Relaxed structures from a DFT study of the aqueous cleavage of the Sn-O bond of Sn(OH)3-OSn(OH)3 (a cluster model of SnO2) by acid hydrolysis with H3O⁺; 4 further explicit waters, hydrolysis

They can include metastable forms and fragments. Learned potentials proposed many of the starting structures.

The reactants' complex (17 H, 12 O and 2 Sn atoms, charge +1, singlet), relaxed in B3LYP-D4 in a continuum of water:
31
pbc="F F F"
O 1.245 1.48 3.43
Sn 0.797 0.385 1.796
O 2.554 -0.542 1.515
O -0.813 -0.439 2.67
O 0.163 -0.831 0.146
Sn -1.578 -0.912 -1.056
O -3.391 -0.712 -1.901
O -1.871 1.234 -0.564
O -0.393 -0.227 -2.589
O -1.397 -2.894 -1.355
O -2.523 -1.225 0.908
O 1.436 1.306 -1.832
O 0.426 1.925 0.511
O 3.374 -0.189 -1.047
H 2.059 1.993 3.302
H 3.201 -0.286 2.194
H -1.051 -0.007 3.507
H -3.738 -1.579 -2.168
H -2.615 1.41 0.036
H -0.917 0.13 -3.325
H 1.085 1.662 -0.955
H 0.668 0.678 -2.198
H -0.589 -3.243 -0.948
H 2.223 0.696 -1.574
H -1.952 -0.904 1.687
H 0.93 -1.122 -0.375
H 3.401 -1.057 -1.48
H -3.398 -0.809 0.996
H 0.567 2.801 0.909
H 3.155 -0.371 -0.095
H -1.058 1.651 -0.146

The products' complex (17 H, 12 O and 2 Sn atoms, charge +1, singlet), relaxed in B3LYP-D4 in a continuum of water:
31
pbc="F F F"
O 1.49 -2.968 1.26
Sn 1.945 -1.643 -0.215
O 3.543 -2.403 -1.114
O 0.185 -1.889 -1.18
O 2.187 -0.238 1.206
Sn -1.189 1.733 0.229
O -0.773 3.476 1.143
O -3.009 1.52 1.046
O -2.239 2.71 -1.515
O -0.27 0.486 1.691
O 0.477 1.884 -0.928
O -0.95 -1.996 2.115
O 2.141 0.063 -1.586
O -1.593 -0.073 -0.929
H 1.395 -3.872 0.917
H 3.786 -3.258 -0.72
H -0.256 -2.698 -0.869
H -1.428 3.673 1.832
H -3.41 0.674 0.793
H -1.689 3.315 -2.044
H 0.719 0.326 1.553
H -3.047 3.203 -1.283
H -0.648 -0.445 1.839
H -1.623 -2.328 1.501
H 0.963 2.7 -0.728
H 2.709 0.516 0.886
H -0.107 -2.442 1.84
H 1.46 0.802 -1.358
H 2.034 -0.151 -2.529
H -1.951 0.099 -1.816
H -0.851 -0.777 -1.033
